Relaxed crystal structures

Mg2TeSe (R3m), relaxed in HSE06:
{"group": "R3m", "cell": {"a": 4.385, "c": 21.547}, "sites": [["Mg", "3a", 0, 0, 0], ["Mg", "3a", 0, 0, 0.4876], ["Te", "3a", 0, 0, 0.6172], ["Se", "3a", 0, 0, 0.1195]]}
